Relaxed crystal structures

DyAl2PBr6 (Cmcm), relaxed in r2SCAN+rVV10:
{"group": "Cmcm", "cell": {"a": 18.503, "b": 6.753, "c": 10.83}, "sites": [["Dy", "4a", 0, 0, 0], ["Al", "8g", 0.1067, 0.05, 0.25], ["P", "4c", 0, 0.8662, 0.25], ["Br", "8g", 0.2032, 0.8442, 0.25], ["Br", "16h", 0.1102, 0.2649, 0.0759]]}

DyAl2PBr6 (P3), relaxed in r2SCAN+rVV10:
{"group": "P3", "cell": {"a": 6.777, "c": 22.233}, "sites": [["Br", "3d", 0.3874, 0.0002, 0], ["Al", "1b", "1/3", "2/3", 0.0568], ["Al", "1c", "2/3", "1/3", 0.0571], ["P", "1b", "1/3", "2/3", 0.157], ["P", "1c", "2/3", "1/3", 0.1573], ["P", "1a", 0, 0, 0.1361], ["Al", "3d", 0.6961, -0.0004, 0.1867], ["Br", "3d", 0.6693, -0.0015, 0.2879], ["Br", "3d", 0.3656, 0.0339, 0.4283], ["Dy", "1b", "1/3", "2/3", 0.4915], ["Al", "1c", "2/3", "1/3", 0.4938], ["Br", "3d", 0.6584, 0.0275, 0.5619], ["Br", "3d", 0.3329, -0.0012, 0.706], ["Dy", "1b", "1/3", "2/3", 0.7774], ["Dy", "1c", "2/3", "1/3", 0.7765], ["Br", "3d", 0.6628, 0.0009, 0.8518]]}

DyAlBr6 (P312), relaxed in r2SCAN+rVV10:
{"group": "P312", "cell": {"a": 6.71, "c": 6.327}, "sites": [["Dy", "1a", 0, 0, 0], ["Al", "1c", "1/3", "2/3", 0], ["Br", "6l", 0.0307, 0.3638, 0.764]]}

DyAl2PBr6 (P3), relaxed in r2SCAN+rVV10:
{"group": "P3", "cell": {"a": 6.747, "c": 43.87}, "sites": [["Br", "3d", 0.3847, -0.0001, 0], ["Al", "1b", "1/3", "2/3", 0.029], ["Al", "1c", "2/3", "1/3", 0.0291], ["P", "1b", "1/3", "2/3", 0.0797], ["P", "1c", "2/3", "1/3", 0.0797], ["P", "1a", 0, 0, 0.0692], ["Al", "3d", 0.6956, -0.0003, 0.0954], ["P", "3d", 0.6693, -0.0005, 0.1483], ["Al", "1a", 0, 0, 0.1684], ["Al", "1b", "1/3", "2/3", 0.1669], ["Al", "1c", "2/3", "1/3", 0.1665], ["Br", "1a", 0, 0, 0.2197], ["Br", "1b", "1/3", "2/3", 0.2182], ["Br", "1c", "2/3", "1/3", 0.2176], ["Br", "3d", 0.3639, 0.0343, 0.2902], ["Dy", "1b", "1/3", "2/3", 0.3224], ["Al", "1c", "2/3", "1/3", 0.3238], ["Br", "3d", 0.6567, 0.027, 0.3582], ["Br", "3d", 0.6963, 0.7021, 0.4308], ["Dy", "1c", "2/3", "1/3", 0.4628], ["Al", "1a", 0, 0, 0.4645], ["Br", "3d", -0.0095, 0.693, 0.4987], ["Br", "3d", 0.0006, 0.3345, 0.5718], ["Dy", "1a", 0, 0, 0.608], ["Dy", "1b", "1/3", "2/3", 0.6083], ["Br", "3d", 0.325, 0.3325, 0.6463], ["Br", "3d", 0.3631, 0.0345, 0.7188], ["Dy", "1b", "1/3", "2/3", 0.7509], ["Al", "1c", "2/3", "1/3", 0.7523], ["Br", "3d", 0.6561, 0.0268, 0.7867], ["Br", "3d", 0.696, 0.7018, 0.8594], ["Dy", "1c", "2/3", "1/3", 0.8914], ["Al", "1a", 0, 0, 0.8929], ["Br", "3d", -0.0103, 0.6939, 0.9273]]}

DyAl2PBr6 (Cm), relaxed in r2SCAN+rVV10:
{"group": "Cm", "cell": {"a": 124.678, "b": 3.842, "c": 9.377, "beta": 91.53}, "sites": [["Br", "2a", 0.5, 0, 0.6667], ["Br", "2a", 0.0062, 0, 0.0065], ["Br", "2a", 0.5158, 0, 0.3413], ["Br", "2a", 0.0261, 0, 0.688], ["Br", "2a", 0.5345, 0, 0.0162], ["Br", "2a", 0.0423, 0, 0.3517], ["Br", "2a", 0.5544, 0, 0.6926], ["Br", "2a", 0.0614, 0, 0.0269], ["Br", "2a", 0.5718, 0, 0.3592], ["P", "2a", 0.0815, 0, 0.6978], ["P", "2a", 0.5886, 0, 0.0369], ["P", "2a", 0.0993, 0, 0.3569], ["P", "2a", 0.6082, 0, 0.7004], ["P", "2a", 0.1169, 0, 0.0387], ["P", "2a", 0.626, 0, 0.3722], ["P", "2a", 0.1352, 0, 0.7137], ["P", "2a", 0.6441, 0, 0.0496], ["Br", "2a", 0.1529, 0, 0.3893], ["Br", "2a", 0.6618, 0, 0.7241], ["Br", "2a", 0.1712, 0, 0.0911], ["Br", "2a", 0.6822, 0, 0.4193], ["Br", "2a", 0.1887, 0, 0.7584], ["Br", "2a", 0.6985, 0, 0.0927], ["Br", "2a", 0.2084, 0, 0.4384], ["Br", "2a", 0.7172, 0, 0.7681], ["Br", "2a", 0.225, 0, 0.1036], ["Br", "2a", 0.7366, 0, 0.4491], ["Br", "2a", 0.2445, 0, 0.7844], ["Br", "2a", 0.7529, 0, 0.1132], ["Br", "2a", 0.2631, 0, 0.46], ["Br", "2a", 0.7729, 0, 0.7945], ["Br", "2a", 0.279, 0, 0.1341], ["Al", "2a", 0.0647, 0, 0.794], ["Al", "2a", 0.0825, 0, 0.4515], ["Al", "2a", 0.5909, 0, 0.7971], ["Al", "2a", 0.0983, 0, 0.0979], ["Al", "2a", 0.6081, 0, 0.4506], ["Al", "2a", 0.1173, 0, 0.7884], ["Al", "2a", 0.626, 0, 0.1194], ["Al", "2a", 0.1345, 0, 0.4653], ["Al", "2a", 0.6447, 0, 0.7965], ["Al", "2a", 0.1535, 0, 0.126], ["Al", "2a", 0.0096, 0, 0.7744], ["Al", "2a", 0.5321, 0, 0.25], ["Al", "2a", 0.1918, 0, 0.526], ["Al", "2a", 0.7148, 0, 1.0024], ["Al", "2a", 0.2466, 0, 0.5497], ["Al", "2a", 0.7694, 0, 1.0261], ["Br", "2a", 0.2966, 0, 0.617], ["Br", "2a", 0.8026, 0, 0.3002], ["Br", "2a", 0.8025, 0, 0.9402], ["Dy", "2a", 0.8128, 0, 0.6227], ["Dy", "2a", 0.3133, 0, 0.1227], ["Br", "2a", 0.3238, 0, 0.4468], ["Br", "2a", 0.3237, 0, 0.8073], ["Br", "2a", 0.8296, 0, 0.129], ["Br", "2a", 0.8477, 0, 0.6358], ["Br", "2a", 0.3534, 0, 0.3183], ["Br", "2a", 0.3534, 0, 0.9571], ["Dy", "2a", 0.364, 0, 0.6416], ["Dy", "2a", 0.864, 0, 0.1415], ["Br", "2a", 0.8747, 0, 0.4651], ["Br", "2a", 0.8748, 0, 0.8258], ["Br", "2a", 0.3804, 0, 0.1474], ["Br", "2a", 0.3986, 0, 0.6539], ["Br", "2a", 0.9043, 0, 0.3364], ["Br", "2a", 0.9043, 0, 0.9753], ["Dy", "2a", 0.9148, 0, 0.6597], ["Dy", "2a", 0.4149, 0, 0.1596], ["Br", "2a", 0.4256, 0, 0.4832], ["Br", "2a", 0.4256, 0, 0.8439], ["Br", "2a", 0.9313, 0, 0.1655], ["Br", "2a", 0.9494, 0, 0.6722], ["Br", "2a", 0.4552, 0, 0.3548], ["Br", "2a", 0.4553, 0, 0.9937], ["Dy", "2a", 0.4656, 0, 0.6782], ["Dy", "2a", 0.9661, 0, 0.1784], ["Br", "2a", 0.9765, 0, 0.501], ["Br", "2a", 0.9765, 0, 0.8605], ["Br", "2a", 0.4824, 0, 0.184]]}

DyAl2PBr6 (P2/c), relaxed in r2SCAN+rVV10:
{"group": "P2/c", "cell": {"a": 10.173, "b": 7.021, "c": 25.645, "beta": 129.28}, "sites": [["Dy", "4g", 0.0048, 0.2493, 0.0443], ["Al", "4g", 0.0089, 0.2332, 0.1918], ["Al", "4g", 0.2072, 0.7329, 0.3044], ["P", "2e", 0, -0.0161, 0.25], ["P", "2e", 0, 0.4823, 0.25], ["Br", "4g", 0.3617, 0.7544, 0.2684], ["Br", "4g", 0.3622, 0.7097, 0.4182], ["Br", "4g", 0.2094, 0.9293, 0.0778], ["Br", "4g", 0.794, 0.5688, 0.9771], ["Br", "4g", 0.2349, 0.2781, 0.1881], ["Br", "4g", 0.7836, 0.1936, 0.0747]]}

DyAl2PBr6 (Ccce), relaxed in r2SCAN+rVV10:
{"group": "Ccce", "origin": 1, "cell": {"a": 6.835, "b": 15.986, "c": 23.449}, "sites": [["Dy", "8h", 0.25, 0.25, 0.8109], ["Al", "8f", 0, 0.1009, 0], ["Al", "8g", 0, 0, 0.4306], ["P", "8e", 0.2516, 0, 0], ["Br", "16i", 0.999, 0.8121, 0.9216], ["Br", "16i", 0.5078, 0.8886, 0.8663], ["Br", "16i", 0.0746, 0.8456, 0.7778]]}

LaAl2PBr6 (Ccce), relaxed in r2SCAN+rVV10:
{"group": "Ccce", "origin": 1, "cell": {"a": 6.942, "b": 16.309, "c": 23.869}, "sites": [["La", "8h", 0.25, 0.25, 0.8149], ["Al", "8f", 0, 0.0983, 0], ["Al", "8g", 0, 0, 0.4326], ["P", "8e", 0.2508, 0, 0], ["Br", "16i", 1.0002, 0.816, 0.9229], ["Br", "16i", 0.493, 0.8891, 0.8716], ["Br", "16i", 0.0773, 0.8493, 0.7764]]}

LaAl2PBr6 (P2/c), relaxed in r2SCAN+rVV10:
{"group": "P2/c", "cell": {"a": 9.754, "b": 6.966, "c": 26.824, "beta": 134.43}, "sites": [["La", "4g", -0.1921, 0.2641, -0.03], ["Al", "4g", 0.0156, 0.1228, 0.1946], ["Al", "4g", 0.2311, 0.6238, 0.3076], ["P", "2e", 0, -0.1293, 0.25], ["P", "2e", 0, 0.3767, 0.25], ["Br", "4g", 0.4754, 0.6395, 0.3104], ["Br", "4g", 0.4271, 0.6199, 0.4286], ["Br", "4g", 0.2244, 1.1219, 0.0754], ["Br", "4g", 1.0132, 0.5701, 1.076], ["Br", "4g", 0.3062, 0.1361, 0.2328], ["Br", "4g", 0.7753, 0.0941, 0.0722]]}

DyAl2PBr6 (P2/c), relaxed in r2SCAN+rVV10:
{"group": "P2/c", "cell": {"a": 9.588, "b": 6.92, "c": 26.543, "beta": 134.78}, "sites": [["Dy", "4g", 0.8218, 0.2597, 0.9712], ["Al", "4g", 0.0141, 0.1298, 0.1938], ["Al", "4g", 0.2404, 0.6317, 0.3089], ["P", "2e", 0, 0.8764, 0.25], ["P", "2e", 0, 0.3866, 0.25], ["Br", "4g", 0.4979, 0.6527, 0.316], ["Br", "4g", 0.4511, 0.6267, 0.4325], ["Br", "4g", 0.2195, 0.1079, 0.0767], ["Br", "4g", -0.0026, 0.5663, 0.068], ["Br", "4g", 0.3187, 0.1519, 0.2401], ["Br", "4g", 0.7922, 0.0816, 0.0705]]}

DyAl2PBr6 (P3), relaxed in r2SCAN+rVV10:
{"group": "P3", "cell": {"a": 6.661, "c": 43.978}, "sites": [["Br", "3d", 0.6671, -0.0001, 0], ["Dy", "1b", "1/3", "2/3", 0.0371], ["Dy", "1c", "2/3", "1/3", 0.0371], ["P", "3d", 0.3362, 0, 0.0775], ["Al", "3d", 0.6666, 0, 0.1], ["P", "3d", 0.6676, 0.0002, 0.1524], ["Al", "3d", 0.3333, -0.0003, 0.1718], ["Br", "3d", 0.3333, -0.0006, 0.2227], ["Br", "3d", 0.6717, 0.0326, 0.2949], ["Dy", "1b", "1/3", "2/3", 0.3282], ["Al", "1c", "2/3", "1/3", 0.3289], ["Br", "3d", 0.3649, 0.0285, 0.3632], ["Br", "3d", 0.0083, 0.7012, 0.4365], ["Dy", "1c", "2/3", "1/3", 0.4691], ["Al", "1a", 0, 0, 0.4706], ["Br", "3d", 0.6988, 0.6934, 0.5047], ["Br", "3d", 0.3006, 0.334, 0.5799], ["Al", "1a", 0, 0, 0.6116], ["Al", "1b", "1/3", "2/3", 0.6117], ["Br", "3d", 0.0348, 0.3331, 0.6442], ["Br", "3d", 0.6717, 0.0331, 0.7173], ["Dy", "1b", "1/3", "2/3", 0.7505], ["Al", "1c", "2/3", "1/3", 0.7513], ["Br", "3d", 0.3649, 0.0282, 0.7856], ["Br", "3d", 0.0063, 0.7, 0.8589], ["Dy", "1c", "2/3", "1/3", 0.892], ["Al", "1a", 0, 0, 0.8929], ["Br", "3d", 0.697, 0.6949, 0.9271]]}

DyAl2PBr6 (P-1), relaxed in r2SCAN+rVV10:
{"group": "P-1", "cell": {"a": 6.809, "b": 7.376, "c": 24.453, "alpha": 88.75, "beta": 91.34, "gamma": 91.27}, "sites": [["Dy", "2i", 0.002, 0.139, 0.0707], ["Dy", "2i", 0.4888, 0.723, 0.8534], ["Al", "2i", 0.1837, 0.1011, 0.5263], ["Al", "2i", 0.3072, 0.6155, 0.5049], ["Al", "2i", 0.3172, 0.0862, 0.4065], ["Al", "2i", 0.4479, 0.4255, 0.7352], ["P", "2i", 0.156, 0.8623, 0.461], ["P", "2i", 0.3567, 0.3157, 0.4724], ["Br", "2i", 0.1446, 0.5512, 0.5858], ["Br", "2i", 0.1614, 0.8202, 0.034], ["Br", "2i", 0.1605, 0.5407, 0.8944], ["Br", "2i", 0.1833, 0.2376, 0.7417], ["Br", "2i", 0.1767, 0.0794, 0.1735], ["Br", "2i", 0.1736, 0.1193, 0.3227], ["Br", "2i", 0.3271, 0.041, 0.8885], ["Br", "2i", 0.3329, 0.7278, 0.7457], ["Br", "2i", 0.3371, 0.3387, 0.0436], ["Br", "2i", 0.3503, 0.0192, 0.6116], ["Br", "2i", 0.3468, 0.5983, 0.3348], ["Br", "2i", 0.3518, 0.6004, 0.1826]]}
